Relaxed point defects in KBaPrWO6 (F-43m)

Each is one defect in a periodic cell, named by the atoms that it adds and removes. Nearby atoms may have rearranged, and its site needn't be the most stable one. Unless it was free, the lattice is the bulk crystal's, which may come from another functional.

Pr in place of one W atom (Ba6K6O36Pr7W5, charge -2, atomic moments summing to 0.9 μB), loosely relaxed in r2SCAN:
60
Lattice="8.5595 4.2798 -4.2798 4.2798 -8.5595 -4.2798 -4.2798 -4.2798 -8.5595" pbc="T T T"
O 6.416 -8.344 -15.064
W 6.448 -6.423 -14.913
O 6.397 -4.505 -14.867
O 8.308 -6.473 -14.572
O 6.103 -6.46 -13.037
O 1.419 -10.78 -12.783
K 4.312 -8.544 -12.755
Ba 4.281 -4.291 -12.816
K 4.2 -0.092 -12.796
O 2.381 -6.251 -12.598
O 8.785 -6.508 -11.013
O 6.381 -4.032 -11.007
O 0.226 -6.394 -10.937
O 4.523 -2.143 -10.873
O 2.111 -8.336 -10.78
Pr 2.15 -10.72 -10.736
W 2.156 -6.403 -10.672
Pr 2.145 -2.136 -10.672
W 6.432 -2.142 -10.718
Pr 6.441 -6.404 -10.634
O 2.247 -4.487 -10.593
O 10.63 -4.508 -10.625
O 8.366 -2.19 -10.594
O 4.059 -6.499 -10.46
O 6.42 -0.225 -10.509
O 0.037 -2.38 -10.063
O 1.839 -6.455 -8.793
O 6.325 -2.282 -8.805
Ba 4.222 -8.696 -8.677
O 7.024 -5.88 -8.593
K 4.335 -4.269 -8.565
Ba 8.729 -4.114 -8.63
K 0.025 -8.557 -8.531
Ba 4.356 -0.027 -8.528
K 8.558 -0.012 -8.535
O -1.953 -6.141 -8.359
Ba 0.129 -4.347 -8.435
O 2.47 -1.966 -8.321
O 4.246 -6.642 -7.149
O 0.245 -2.197 -6.659
O 2.217 -4.064 -6.617
O 8.782 -2.173 -6.623
O 6.367 0.206 -6.498
Pr 2.218 -6.402 -6.398
Pr 6.433 -6.405 -6.411
W 2.188 -2.129 -6.411
Pr 6.464 -2.114 -6.401
W 6.4 2.131 -6.422
O 2.037 -0.211 -6.271
O 4.067 -1.998 -6.189
O 8.32 2.027 -6.194
O 5.991 -4.226 -6.117
O 1.971 -2.378 -4.532
O 6.203 2.101 -4.499
K 4.302 0.022 -4.288
Ba 4.274 -4.219 -4.169
O 2.374 -6.302 -4.016
O -1.906 -2.067 -4.042
O 1.985 -0.053 -2.736
Pr 2.148 -2.158 -2.12

W in place of one O atom (Ba6K6O35Pr6W7, charge +2), loosely relaxed in r2SCAN:
60
Lattice="8.5595 4.2798 -4.2798 4.2798 -8.5595 -4.2798 -4.2798 -4.2798 -8.5595" pbc="T T T"
O 6.329 -8.372 -15.017
W 6.38 -6.473 -14.913
O 6.401 -4.531 -14.949
O 8.303 -6.591 -14.79
O 2.146 -10.746 -13.068
O 6.323 -6.393 -13.009
K 4.214 -8.526 -12.866
Ba 4.216 -4.549 -12.839
O 2.165 -6.402 -12.627
O 8.92 -6.304 -11.26
Pr 1.961 -10.624 -10.784
O 0.195 -6.401 -10.775
O 2.216 -4.463 -10.789
O 5.978 -3.965 -10.808
O 4.656 -1.546 -10.782
O 2.143 -8.333 -10.672
W 2.124 -6.41 -10.702
O 4.076 -6.425 -10.671
Pr 6.518 -6.353 -10.695
W 6.448 -2.213 -10.704
Pr 2.25 -2.126 -10.743
O 8.297 -2.609 -10.504
O 2.056 -6.324 -8.785
Ba 0.042 -4.188 -8.784
O 6.331 -2.008 -8.799
K 0.001 -8.46 -8.658
Ba 4.32 -8.362 -8.653
K 4.191 -4.35 -8.491
O 2.181 -2.046 -8.483
Ba 4.237 -0.019 -8.514
O 6.495 -6.31 -8.367
O -1.914 -6.15 -8.266
Ba 8.474 -4.228 -8.273
O 10.684 -2.126 -8.296
K 8.315 -0.474 -7.888
O 2.376 -8.854 -6.703
W 2.093 -1.984 -6.571
O 2.169 -0.07 -6.458
O 6.259 0.264 -6.467
Pr 2.043 -6.463 -6.409
O 4.475 -6.359 -6.433
W 6.402 -6.412 -6.429
O 8.355 -6.433 -6.41
O 6.424 -4.485 -6.414
O -1.088 -4.154 -6.379
O 1.974 -4.113 -6.376
Pr 6.231 -2.182 -6.367
O 8.721 -2.275 -6.274
W 6.419 2.17 -6.294
O 4.03 -2.302 -6.247
O 8.28 1.921 -5.991
W 0.387 -3.094 -5.516
O -1.077 -2.212 -4.471
O 5.985 2.32 -4.549
K 4.281 -8.458 -4.373
O 1.946 -2.26 -4.449
Ba 4.071 -4.229 -4.328
K 4.204 -0.048 -4.209
O 2.065 0.223 -2.252
Pr 2.053 -2.14 -2.084

W in place of one O atom (Ba6K6O35Pr6W7, charge +4, atomic moments summing to 1.9 μB), loosely relaxed in r2SCAN:
60
Lattice="8.5595 4.2798 -4.2798 4.2798 -8.5595 -4.2798 -4.2798 -4.2798 -8.5595" pbc="T T T"
O 8.38 -6.395 -14.951
W 6.384 -6.45 -14.945
O 6.573 -8.356 -14.766
O 2.334 -10.528 -13.076
O 6.4 -6.223 -13.064
K 4.241 -8.442 -12.901
K 0.019 -12.792 -12.82
Ba 4.304 -4.347 -12.749
O 2.051 -6.516 -12.6
O 6.293 -2.303 -12.618
O 9.002 -6.52 -11.08
O 2.174 -4.453 -10.877
Pr 2.064 -10.581 -10.829
O 6.416 -0.244 -10.844
W 2.149 -6.355 -10.684
O 4.106 -6.369 -10.74
Pr 6.507 -6.363 -10.746
O 4.448 -2.189 -10.695
W 6.359 -2.154 -10.698
O 8.304 -2.181 -10.708
Pr 2.117 -2.126 -10.703
O 0.221 -6.356 -10.627
O 6.472 -4.095 -10.601
O 2.165 -8.277 -10.538
O 6.245 -2.114 -8.761
Ba 4.43 0.091 -8.798
O 2.175 -6.171 -8.745
K -0.029 -8.507 -8.574
Ba -0.096 -4.398 -8.558
K 4.351 -4.268 -8.631
Ba 4.263 -8.052 -8.517
Ba 8.42 -4.3 -8.467
O 6.424 -6.455 -8.375
K 8.414 -0.895 -8.371
O 1.817 -2.44 -8.272
O 10.664 -2.364 -8.325
O 2.227 -8.794 -6.766
O 2.235 -0.208 -6.768
O 8.37 -6.322 -6.595
O 10.674 -0.256 -6.633
O 6.446 -4.435 -6.519
W 2.15 -1.99 -6.529
W 6.532 2.137 -6.455
Pr 2.069 -6.479 -6.375
W 6.445 -6.379 -6.419
O 4.502 -6.297 -6.357
O 8.753 -2.325 -6.34
Pr 6.302 -2.149 -6.339
O 6.732 0.262 -6.342
O 3.886 -2.53 -6.235
O 1.26 -3.775 -5.899
W 0.308 -2.565 -4.672
O 6.59 2.321 -4.643
O -1.626 -2.606 -4.369
O 2.068 -1.717 -4.43
Ba 4.283 -4.329 -4.184
K 4.247 0.009 -4.118
O -0.064 -1.967 -2.685
Pr 2.189 -2.152 -2.034
O 2.169 0.288 -1.999

W in place of one O atom (Ba6K6O35Pr6W7, charge +6), loosely relaxed in r2SCAN:
60
Lattice="8.5595 4.2798 -4.2798 4.2798 -8.5595 -4.2798 -4.2798 -4.2798 -8.5595" pbc="T T T"
O 6.355 -8.38 -15.112
O 8.412 -6.544 -14.951
W 6.44 -6.476 -14.929
O 6.471 -4.552 -14.897
O 2.342 -10.799 -13.131
O 6.597 -6.625 -13.048
Ba 4.178 -4.469 -12.983
K 4.262 -8.5 -12.947
O 2.09 -6.232 -12.674
O 6.056 -4.146 -11.054
Pr 2.019 -10.462 -10.927
O 8.894 -6.244 -10.862
O 2.049 -8.234 -10.838
Pr 6.435 -6.457 -10.759
O 4.055 -6.423 -10.765
O 0.168 -6.316 -10.741
W 2.122 -6.322 -10.734
O 2.19 -4.423 -10.691
W 6.376 -2.415 -10.748
O 8.262 -2.387 -10.719
Pr 2.255 -2.118 -10.722
O 4.624 -1.694 -10.657
O 6.339 -2.388 -8.853
O 2.116 -6.34 -8.786
K 0.083 -8.539 -8.658
Ba 0.007 -4.307 -8.667
Ba 4.473 0.155 -8.729
K 4.326 -4.387 -8.608
O 2.499 -10.359 -8.526
Ba 4.286 -8.117 -8.542
O 6.478 -6.32 -8.42
Ba 8.559 -4.46 -8.402
K 8.525 -1.194 -8.448
O 1.983 -2.248 -8.251
O 10.841 -2.117 -8.321
O -2.117 -6.013 -8.235
O 6.318 0.264 -6.722
O 8.417 -6.446 -6.555
W 6.458 -6.408 -6.458
W 2.184 -2.071 -6.464
O 2.431 -8.797 -6.403
Pr 2.131 -6.522 -6.395
O 4.507 -6.249 -6.429
O 6.518 -4.477 -6.419
Pr 6.351 -2.203 -6.395
O 2.014 -0.272 -6.357
W 6.434 2.145 -6.429
O 3.913 -2.448 -6.197
O 8.787 -2.208 -6.229
O 1.203 -3.664 -6.047
O -1.236 -3.813 -5.676
W -0.114 -2.773 -4.63
O 6.683 2.021 -4.623
O 1.676 -2.03 -4.417
K 4.274 -8.456 -4.288
K 4.267 0.019 -4.154
Ba 4.175 -4.298 -4.145
O -0.14 -2.479 -2.649
O 2.038 0.254 -2.277
Pr 2.13 -2.106 -1.987

W in place of one O atom (Ba6K6O35Pr6W7, charge -2, atomic moments summing to 1.3 μB), loosely relaxed in r2SCAN:
60
Lattice="8.5595 4.2798 -4.2798 4.2798 -8.5595 -4.2798 -4.2798 -4.2798 -8.5595" pbc="T T T"
O 6.378 -8.313 -15.181
O 8.349 -6.425 -15.016
W 6.392 -6.372 -14.93
O 6.433 -4.521 -14.587
O 2.385 -10.654 -13.036
O 6.444 -6.634 -13.009
K 4.185 -8.429 -12.94
Ba 4.326 -4.401 -12.713
K 8.508 -4.265 -12.741
O 2.206 -6.302 -12.611
O 10.421 -6.27 -12.61
O 6.261 -2.184 -12.615
O 2.065 -8.316 -10.795
O 0.156 -6.331 -10.793
O 6.373 -4.142 -10.761
Pr 2.122 -2.095 -10.815
Pr 2.304 -10.638 -10.681
Pr 6.442 -6.735 -10.661
W 2.103 -6.397 -10.677
W 6.392 -2.195 -10.724
O 8.318 -2.204 -10.677
O 6.471 -0.255 -10.724
O 4.045 -6.443 -10.626
O 2.165 -4.467 -10.622
O 4.471 -2.124 -10.573
O 10.667 -4.391 -10.534
O 8.741 -6.207 -10.371
Ba 4.406 0.162 -8.915
O 1.96 -6.498 -8.777
O 6.408 -2.256 -8.761
K 4.424 -4.345 -8.686
Ba 0.059 -4.197 -8.657
Ba 8.49 -4.209 -8.599
O 1.606 -1.879 -8.639
O 6.189 -6.465 -8.319
O 10.598 -1.913 -8.281
K 8.233 -0.338 -8.323
Ba 3.985 -8.19 -8.19
O 2.271 -4.077 -7.177
W 2.443 -2.056 -6.918
O 3.089 -0.192 -6.875
O 8.318 -6.512 -6.699
O 6.259 0.276 -6.576
W 6.436 -6.397 -6.408
O 6.541 -4.481 -6.449
Pr 6.275 -2.104 -6.392
W 6.36 2.205 -6.415
Pr 2.085 -6.145 -6.338
O 8.741 -2.091 -6.299
O 4.493 -6.31 -6.183
O 4.126 -2.521 -5.972
W 0.988 -2.105 -5.262
O 6.687 1.945 -4.546
K 4.267 -8.497 -4.286
K 4.306 -0.047 -4.318
Ba 4.347 -4.338 -4.13
O 1.918 -3.275 -4.122
O -0.293 -2.013 -2.364
Pr 2.076 -2.134 -2.134
O 2.048 0.24 -2.042

W in place of one O atom (Ba6K6O35Pr6W7, charge +3, atomic moments summing to 0.9 μB), loosely relaxed in r2SCAN:
60
Lattice="8.5595 4.2798 -4.2798 4.2798 -8.5595 -4.2798 -4.2798 -4.2798 -8.5595" pbc="T T T"
O 6.327 -8.371 -15.011
O 6.391 -4.529 -14.955
W 6.365 -6.473 -14.913
O 8.294 -6.574 -14.814
O 2.106 -10.712 -13.066
O 6.325 -6.397 -13.011
K 4.214 -8.528 -12.863
Ba 4.219 -4.542 -12.837
O 2.163 -6.373 -12.631
O 8.909 -6.293 -11.25
Pr 1.952 -10.607 -10.802
O 0.187 -6.389 -10.768
O 2.22 -4.465 -10.756
O 5.968 -3.994 -10.793
O 4.643 -1.561 -10.794
O 2.105 -8.334 -10.713
O 4.077 -6.457 -10.675
W 2.126 -6.41 -10.706
Pr 6.525 -6.349 -10.698
W 6.428 -2.247 -10.707
Pr 2.253 -2.125 -10.74
O 8.279 -2.588 -10.509
O 2.067 -6.357 -8.787
Ba 0.022 -4.244 -8.82
O 6.309 -2.002 -8.806
K -0.004 -8.455 -8.66
Ba 4.306 -8.313 -8.597
Ba 4.279 0.039 -8.578
K 4.209 -4.38 -8.506
O 2.29 -2.029 -8.452
O 6.501 -6.339 -8.366
O -1.938 -6.168 -8.266
Ba 8.486 -4.232 -8.282
O 10.664 -2.121 -8.297
K 8.317 -0.48 -7.9
O 2.356 -8.855 -6.667
W 2.234 -1.968 -6.577
O 1.886 -4.078 -6.46
O 2.255 -0.098 -6.459
O 6.239 0.267 -6.492
Pr 2.037 -6.452 -6.403
O 4.469 -6.355 -6.446
W 6.406 -6.406 -6.428
O 8.356 -6.434 -6.372
O 6.433 -4.481 -6.441
O -1.056 -4.125 -6.38
Pr 6.26 -2.184 -6.365
O 8.707 -2.273 -6.271
W 6.398 2.167 -6.262
O 4.029 -2.418 -6.139
O 8.259 1.919 -6.003
W 0.358 -3.054 -5.554
O -1.031 -2.194 -4.5
O 1.883 -2.188 -4.485
O 5.965 2.285 -4.521
K 4.277 -8.457 -4.377
Ba 4.114 -4.294 -4.252
K 4.225 -0.031 -4.169
O 2.068 0.227 -2.226
Pr 2.038 -2.145 -2.097

W in place of one O atom (Ba6K6O35Pr6W7, charge +5, atomic moments summing to 1 μB), loosely relaxed in r2SCAN:
60
Lattice="8.5595 4.2798 -4.2798 4.2798 -8.5595 -4.2798 -4.2798 -4.2798 -8.5595" pbc="T T T"
O 6.296 -8.398 -15.122
O 8.361 -6.596 -14.949
W 6.397 -6.487 -14.912
O 6.454 -4.566 -14.835
O 2.362 -10.788 -13.137
O 6.562 -6.686 -13.033
Ba 4.129 -4.483 -12.972
K 4.248 -8.516 -12.925
O 2.077 -6.269 -12.646
O 6.035 -4.139 -11.064
Pr 1.959 -10.459 -10.93
O 8.928 -6.311 -10.913
O 2.053 -8.237 -10.763
Pr 2.229 -2.124 -10.752
Pr 6.428 -6.459 -10.74
O 4.051 -6.42 -10.744
O 0.166 -6.316 -10.699
W 2.108 -6.33 -10.711
O 2.202 -4.427 -10.706
W 6.35 -2.41 -10.733
O 8.237 -2.417 -10.642
O 4.593 -1.693 -10.644
O 2.115 -6.313 -8.762
O 6.296 -2.339 -8.838
Ba 4.431 0.141 -8.663
K 0.096 -8.543 -8.62
K 4.292 -4.379 -8.582
Ba 0.019 -4.263 -8.645
Ba 4.257 -8.139 -8.513
O 6.45 -6.33 -8.421
Ba 8.551 -4.436 -8.412
K 8.429 -1.075 -8.377
O 1.922 -2.232 -8.276
O 10.75 -2.121 -8.298
O -2.107 -5.944 -8.172
O 6.393 0.227 -6.694
O 8.404 -6.468 -6.586
O 2.397 -8.795 -6.507
W 6.443 -6.404 -6.452
O 6.528 -4.482 -6.453
W 2.136 -2.064 -6.473
W 6.493 2.141 -6.506
Pr 2.098 -6.422 -6.38
O 4.494 -6.245 -6.409
Pr 6.289 -2.21 -6.375
O 1.982 -0.251 -6.345
O 3.932 -2.348 -6.184
O 8.754 -2.212 -6.211
O 1.585 -3.888 -6
O -0.937 -3.683 -6.004
W 0.084 -2.738 -4.783
O 6.77 2.055 -4.683
K 4.218 -8.437 -4.303
O 1.905 -2.107 -4.333
O -1.781 -1.991 -4.319
Ba 4.027 -4.211 -4.156
K 4.207 -0.024 -4.163
O -0.077 -2.407 -2.724
O 2.008 0.255 -2.265
Pr 2.106 -2.091 -1.936

W in place of one O atom (Ba6K6O35Pr6W7, charge +7, atomic moments summing to 0.9 μB), loosely relaxed in r2SCAN:
60
Lattice="8.5595 4.2798 -4.2798 4.2798 -8.5595 -4.2798 -4.2798 -4.2798 -8.5595" pbc="T T T"
O 6.383 -8.383 -15.053
W 6.435 -6.465 -14.954
O 6.502 -4.549 -14.989
O 8.42 -6.556 -14.925
O 2.275 -10.745 -13.113
O 6.559 -6.535 -13.064
K 4.23 -8.471 -12.964
Ba 4.221 -4.495 -12.952
K 0.04 -12.753 -12.816
O 2.124 -6.241 -12.684
O 6.122 -4.151 -11.07
Pr 1.992 -10.5 -10.91
O 2.105 -8.262 -10.85
Pr 6.446 -6.452 -10.763
O 0.174 -6.362 -10.763
O 4.07 -6.383 -10.767
O 8.875 -6.095 -10.801
W 6.402 -2.416 -10.77
O 8.291 -2.351 -10.769
W 2.13 -6.347 -10.746
O 2.141 -4.446 -10.673
Pr 2.248 -2.144 -10.714
O 4.626 -1.749 -10.692
O 6.38 -2.365 -8.879
O 2.116 -6.38 -8.796
Ba 4.362 0.083 -8.769
K 0.038 -8.525 -8.706
Ba 0.036 -4.342 -8.688
Ba 4.338 -8.025 -8.566
K 4.334 -4.377 -8.618
O 2.613 -10.198 -8.506
K 8.607 -1.187 -8.532
O 6.514 -6.314 -8.413
O -2.105 -6.015 -8.266
Ba 8.538 -4.438 -8.349
O 10.874 -2.175 -8.34
O 2.153 -2.314 -8.242
O 8.399 1.548 -6.872
O 6.172 0.312 -6.811
W 6.465 -6.401 -6.451
O 8.41 -6.415 -6.491
O 4.509 -6.251 -6.453
W 2.206 -2.067 -6.46
O 1.921 -0.286 -6.46
Pr 2.166 -6.641 -6.409
O 6.486 -4.451 -6.428
Pr 6.359 -2.17 -6.422
W 6.363 2.129 -6.361
O 2.598 -8.887 -6.341
O 8.785 -2.194 -6.295
O 1.048 -3.516 -6.09
O 3.91 -2.398 -6.07
O -1.344 -3.804 -5.523
O 6.585 1.91 -4.586
W -0.203 -2.772 -4.498
O 1.517 -1.886 -4.441
Ba 4.28 -4.368 -4.196
K 4.287 0.012 -4.119
O 2.064 0.266 -2.257
Pr 2.155 -2.109 -2.013

W in place of one O atom (Ba6K6O35Pr6W7, charge -1, atomic moments summing to 0.6 μB), loosely relaxed in r2SCAN:
60
Lattice="8.5595 4.2798 -4.2798 4.2798 -8.5595 -4.2798 -4.2798 -4.2798 -8.5595" pbc="T T T"
O 6.402 -8.308 -15.157
O 8.385 -6.422 -15.024
W 6.391 -6.375 -14.928
O 6.451 -4.521 -14.602
O 2.387 -10.682 -13.047
O 6.482 -6.614 -13.016
K 4.192 -8.429 -12.923
Ba 4.313 -4.374 -12.726
K 8.52 -4.249 -12.745
O 2.215 -6.309 -12.613
O 10.446 -6.283 -12.613
O 6.278 -2.161 -12.609
O 2.063 -8.32 -10.806
O 0.166 -6.335 -10.789
O 6.374 -4.121 -10.764
Pr 2.123 -2.095 -10.805
Pr 2.215 -10.65 -10.688
Pr 6.45 -6.627 -10.672
W 2.11 -6.401 -10.685
W 6.39 -2.175 -10.711
O 8.315 -2.18 -10.663
O 6.459 -0.238 -10.695
O 4.05 -6.443 -10.634
O 2.162 -4.472 -10.628
O 10.69 -4.386 -10.563
O 4.472 -2.114 -10.564
O 8.758 -6.19 -10.391
O 1.988 -6.508 -8.777
O 6.408 -2.257 -8.752
Ba 4.385 0.164 -8.847
K 4.429 -4.357 -8.688
Ba 0.047 -4.243 -8.693
Ba 8.512 -4.202 -8.593
O 1.568 -1.912 -8.618
O 6.185 -6.496 -8.329
O 10.615 -1.916 -8.279
K 8.224 -0.354 -8.296
Ba 3.993 -8.202 -8.21
O 2.285 -4.079 -7.18
W 2.427 -2.073 -6.916
O 2.953 -0.175 -6.818
O 8.319 -6.504 -6.712
O 6.253 0.275 -6.557
O 6.531 -4.494 -6.456
W 6.441 -6.407 -6.414
Pr 6.28 -2.117 -6.384
W 6.373 2.206 -6.415
Pr 2.086 -6.153 -6.337
O 8.758 -2.095 -6.292
O 4.496 -6.327 -6.199
O 4.115 -2.475 -5.97
W 0.956 -2.166 -5.285
O 6.686 1.969 -4.543
K 4.267 -8.501 -4.29
K 4.307 -0.03 -4.324
Ba 4.348 -4.343 -4.152
O 1.906 -3.273 -4.138
O -0.278 -2.021 -2.365
Pr 2.082 -2.145 -2.119
O 2.058 0.221 -2.07

W in place of one K atom (Ba6K5O36Pr6W7, charge +5), loosely relaxed in r2SCAN:
60
Lattice="8.5595 4.2798 -4.2798 4.2798 -8.5595 -4.2798 -4.2798 -4.2798 -8.5595" pbc="T T T"
O 7.041 -8.301 -15.487
W 6.399 -6.235 -14.941
O 6.527 -6.592 -13.159
O 1.332 -10.582 -13.114
Ba 4.095 -4.206 -12.869
K 4.337 -8.454 -12.722
O 2.168 -6.397 -12.689
O 6.484 -2.454 -12.557
W -0.118 -11.865 -12.383
O 5.488 0.086 -11.536
O -0.137 -10.444 -10.887
O 4.104 -6.196 -10.857
O 10.358 -4.598 -10.891
W 2.188 -6.373 -10.752
Pr 2.277 -10.616 -10.694
O 2.329 -8.308 -10.693
O 8.721 -6.699 -10.715
O 0.26 -6.448 -10.689
O 2.062 -4.426 -10.726
O 4.602 -2.498 -10.705
W 6.486 -2.442 -10.681
Pr 2.31 -2.108 -10.683
Pr 6.407 -6.537 -10.619
O 6.781 -4.17 -10.299
O 6.413 -1.705 -8.948
O 2.299 -6.371 -8.796
K 0.079 -8.573 -8.674
Ba 4.197 -8.704 -8.572
Ba 8.874 -4.403 -8.638
Ba 0.279 -4.323 -8.558
K 4.223 -4.28 -8.579
Ba 4.338 0.006 -8.472
O 6.347 1.991 -8.451
O 2.184 -2.071 -8.362
O 6.072 -6.601 -8.093
O 8.946 -2.465 -6.661
O 8.287 2.175 -6.571
Pr 2.103 -6.473 -6.479
O -0.215 -6.162 -6.471
O 0.242 -2.356 -6.52
Pr 6.444 -2.157 -6.536
W 6.391 2.089 -6.473
W 6.572 -6.351 -6.355
O 6.057 -4.549 -6.361
O 2.325 -4.08 -6.428
W 2.182 -2.159 -6.406
O 4.098 -2.015 -6.445
O 1.953 -0.236 -6.369
O 10.508 -0.173 -6.358
O 6.52 0.141 -6.423
O 8.35 -6.025 -6.333
O 3.984 -8.036 -5.521
O 2.126 -2.108 -4.474
O 6.387 2.121 -4.549
K 0.053 -4.193 -4.29
K 4.377 -0.076 -4.323
Ba 4.248 -3.937 -4.238
O 2.509 -6.315 -4.135
Pr 2.069 -1.919 -2.003
O 2.484 0.381 -1.735

W in place of one K atom (Ba6K5O36Pr6W7, charge +4, atomic moments summing to 0.9 μB), loosely relaxed in r2SCAN:
60
Lattice="8.5595 4.2798 -4.2798 4.2798 -8.5595 -4.2798 -4.2798 -4.2798 -8.5595" pbc="T T T"
O 6.997 -8.295 -15.453
W 6.394 -6.269 -14.925
O 1.559 -10.615 -13.127
O 6.515 -6.619 -13.122
Ba 4.099 -4.221 -12.881
K 4.328 -8.461 -12.725
O 2.149 -6.404 -12.692
O 6.504 -2.42 -12.562
W -0.125 -11.869 -12.414
O -0.157 -10.454 -10.868
O 4.096 -6.184 -10.867
O 10.333 -4.598 -10.87
W 2.179 -6.377 -10.751
Pr 2.279 -10.636 -10.687
O 2.334 -8.302 -10.698
O 8.711 -6.727 -10.729
O 0.253 -6.483 -10.7
O 2.039 -4.431 -10.722
O 4.604 -2.508 -10.717
W 6.486 -2.421 -10.689
Pr 2.319 -2.095 -10.693
Pr 6.402 -6.538 -10.597
O 6.789 -4.157 -10.328
O 6.41 -1.714 -8.941
O 2.282 -6.377 -8.798
K 0.072 -8.583 -8.673
Ba 0.227 -4.326 -8.558
K 4.224 -4.288 -8.588
Ba 8.874 -4.34 -8.607
Ba 4.194 -8.686 -8.54
Ba 4.348 0.021 -8.519
O 2.177 -2.07 -8.359
O 6.349 1.991 -8.428
O 6.028 -6.596 -8.107
O -2.995 -4.113 -7.197
O 8.899 -2.453 -6.565
Pr 2.119 -6.452 -6.472
O -0.217 -6.143 -6.456
O 0.251 -2.398 -6.509
Pr 6.431 -2.157 -6.532
W 6.375 2.097 -6.458
O 8.278 2.198 -6.543
W 6.595 -6.361 -6.358
O 8.373 -6.009 -6.365
O 6.064 -4.546 -6.435
O 2.359 -4.087 -6.427
W 2.182 -2.163 -6.406
O 4.088 -1.995 -6.449
O 6.536 0.144 -6.403
O 1.922 -0.247 -6.335
O 10.506 -0.191 -6.342
O 3.996 -7.848 -5.621
O 2.138 -2.146 -4.468
O 6.356 2.123 -4.537
K 0.058 -4.203 -4.277
Ba 4.277 -4.009 -4.251
K 4.365 -0.083 -4.313
O 2.4 -6.35 -4.103
Pr 2.076 -1.948 -2.027
O 2.546 0.339 -1.884

W in place of one Ba atom (Ba5K6O36Pr6W7, charge +4), loosely relaxed in r2SCAN:
60
Lattice="8.5595 4.2798 -4.2798 4.2798 -8.5595 -4.2798 -4.2798 -4.2798 -8.5595" pbc="T T T"
O 6.548 -8.395 -15.057
W 6.422 -6.505 -14.993
O 8.357 -6.354 -14.993
O 6.26 -4.576 -14.901
O 1.922 -10.889 -13.186
O 6.44 -6.585 -13.026
K 8.494 -4.305 -12.916
Ba 4.28 -4.325 -12.793
K 4.338 -8.438 -12.72
O 2.083 -6.292 -12.672
O 6.355 -2.099 -12.662
K 4.256 -0.021 -12.719
O 2.138 -8.327 -10.906
O 0.099 -6.554 -10.777
O 3.979 -6.164 -10.791
O 8.358 -2.062 -10.782
W 2.111 -6.436 -10.723
Pr 6.308 -6.367 -10.71
O 6.526 -4.088 -10.714
Pr 2.165 -2.202 -10.708
O 4.498 -2.247 -10.68
W 6.407 -2.117 -10.715
O 6.35 -0.214 -10.677
O 10.293 -4.654 -10.61
O 1.846 -4.487 -10.648
Pr 2.295 -10.634 -10.543
O 8.643 -6.982 -10.531
O 5.47 -8.39 -9.607
O 1.988 -6.461 -8.838
O 6.477 -2.181 -8.79
Ba 4.222 -0.031 -8.763
K 4.315 -4.271 -8.71
Ba -0.023 -4.47 -8.6
Ba 8.54 -4.057 -8.565
O 10.707 -2.146 -8.384
O 2.15 -1.945 -8.325
O 6.187 2.038 -8.27
O 6.45 -6.312 -8.231
W 5.239 -8.206 -7.847
O 4.464 -6.845 -6.851
O 2.561 -4.24 -6.661
Pr 2.095 -6.629 -6.51
O 0.347 -2.462 -6.531
W 2.227 -2.484 -6.475
O 3.962 -1.691 -6.512
O 8.761 -2.344 -6.443
Pr 6.389 -1.919 -6.423
O 6.98 0.358 -6.441
W 6.089 2.039 -6.396
W 6.574 -6.076 -6.332
O 8.344 -5.969 -6.28
O 6.063 -4.371 -6.265
O 2.284 -2.423 -4.604
O 6.61 2.073 -4.56
K 0.036 -4.37 -4.334
K 4.37 -0.214 -4.231
Ba 4.273 -4.345 -4.074
O 0.117 -1.094 -2.999
O 2.428 0.168 -2.483
Pr 2.131 -2.344 -2.148

W in place of one Ba atom (Ba5K6O36Pr6W7, charge +3, atomic moments summing to 0.9 μB), loosely relaxed in r2SCAN:
60
Lattice="8.5595 4.2798 -4.2798 4.2798 -8.5595 -4.2798 -4.2798 -4.2798 -8.5595" pbc="T T T"
O 6.569 -8.383 -15.063
W 6.424 -6.492 -15.002
O 8.365 -6.328 -14.99
O 6.259 -4.558 -14.911
O 1.967 -10.892 -13.12
O 6.441 -6.579 -13.039
K 8.456 -4.302 -12.935
K 4.304 -8.446 -12.784
Ba 4.285 -4.33 -12.796
O 2.086 -6.27 -12.676
O 6.347 -2.103 -12.68
K 4.265 -0.029 -12.721
O 2.142 -8.331 -10.938
O 0.1 -6.568 -10.8
O 3.975 -6.172 -10.796
O 8.349 -2.046 -10.8
W 2.102 -6.445 -10.728
Pr 6.294 -6.4 -10.693
O 6.523 -4.09 -10.733
Pr 2.135 -2.201 -10.708
O 4.493 -2.248 -10.693
W 6.405 -2.132 -10.73
O 6.331 -0.217 -10.676
Pr 2.286 -10.632 -10.558
O 8.636 -7.057 -10.576
O 10.199 -4.688 -10.594
O 1.851 -4.496 -10.635
O 5.529 -8.377 -9.526
O 1.972 -6.494 -8.846
O 6.472 -2.186 -8.801
Ba 4.224 -0.047 -8.783
K 4.334 -4.293 -8.678
Ba -0.034 -4.474 -8.605
K 8.584 -0.135 -8.629
Ba 8.493 -4.112 -8.518
O 10.719 -2.141 -8.393
O 6.495 -6.249 -8.284
O 2.141 -1.929 -8.325
O 6.219 2.039 -8.266
W 5.3 -8.057 -7.762
O 4.446 -6.639 -6.801
O 2.492 -4.261 -6.7
Pr 2.095 -6.689 -6.514
O 0.33 -2.458 -6.539
W 2.205 -2.504 -6.483
O 8.771 -2.324 -6.453
O 3.958 -1.741 -6.514
Pr 6.372 -1.979 -6.426
O 6.981 0.336 -6.443
W 6.073 2.008 -6.399
W 6.563 -6.155 -6.311
O 8.377 -5.959 -6.33
O 6.15 -4.367 -6.245
O 2.267 -2.477 -4.614
O 6.594 2.051 -4.562
K 4.36 -0.22 -4.24
Ba 4.287 -4.371 -4.127
O 0.137 -0.911 -2.822
O 2.541 0.198 -2.409
Pr 2.116 -2.3 -2.189
